Relaxed crystal structures

Hf2ON2 (Cmc21), relaxed in HSE06:
{"group": "Cmc2_1", "cell": {"a": 10.892, "b": 6.363, "c": 5.805}, "sites": [["Hf", "8b", 0.1765, 0.1598, 0.2815], ["N", "8b", 0.2274, 0.1072, 0.6159], ["O", "4a", 0, 0.1958, 0.2481]]}

Hf2N2S (P-3m1), relaxed in HSE06:
{"group": "P-3m1", "cell": {"a": 3.578, "c": 6.411}, "sites": [["Hf", "2d", "1/3", "2/3", 0.2968], ["N", "2d", "1/3", "2/3", 0.6342], ["S", "1a", 0, 0, 0]]}

Hf2ON2 (C2/c), relaxed in HSE06:
{"group": "C2/c", "cell": {"a": 9.545, "b": 5.406, "c": 5.734, "beta": 122.38}, "sites": [["Hf", "8f", 0.1116, 0.7384, 0.0721], ["O", "4e", 0, 0.9441, 0.25], ["N", "8f", 0.1493, 0.609, 0.748]]}

Hf2ON2 (C2/m), relaxed in HSE06:
{"group": "C2/m", "cell": {"a": 13.462, "b": 3.311, "c": 6.36, "beta": 103.71}, "sites": [["Hf", "4i", 0.0928, 0, 0.7988], ["Hf", "4i", 0.3449, 0, 0.6617], ["O", "4i", 0.1656, 0, 0.115], ["N", "4i", 0.4933, 0, 0.2459], ["N", "4i", 0.8258, 0, 0.4381]]}

Hf2ON2 (R-3m), relaxed in HSE06:
{"group": "R-3m", "cell": {"a": 3.587, "c": 19.849}, "sites": [["Hf", "6c", 0, 0, 0.0981], ["N", "6c", 0, 0, 0.2176], ["O", "3a", 0, 0, 0]]}

Hf2N2Te (Cmc21), relaxed in HSE06:
{"group": "Cmc2_1", "cell": {"a": 12.598, "b": 6.11, "c": 5.739}, "sites": [["Hf", "8b", 0.1792, 0.1481, 0.2815], ["N", "8b", 0.2344, 0.115, 0.6195], ["Te", "4a", 0, 0.2221, -0.0195]]}

Hf2N2Se (Immm), relaxed in HSE06:
{"group": "Immm", "cell": {"a": 3.576, "b": 4.112, "c": 11.908}, "sites": [["Hf", "4i", 0, 0, 0.1777], ["N", "4j", 0.5, 0, 0.2742], ["Se", "2b", 0, 0.5, 0.5]]}

Hf2N2S (Immm), relaxed in HSE06:
{"group": "Immm", "cell": {"a": 3.507, "b": 4.127, "c": 11.475}, "sites": [["Hf", "4i", 0, 0, 0.1742], ["N", "4j", 0.5, 0, 0.2779], ["S", "2b", 0, 0.5, 0.5]]}

Hf2ON2 (Immm), relaxed in HSE06:
{"group": "Immm", "cell": {"a": 3.226, "b": 4.191, "c": 10.06}, "sites": [["Hf", "4i", 0, 0, 0.1611], ["N", "4j", 0.5, 0, 0.2944], ["O", "2b", 0, 0.5, 0.5]]}
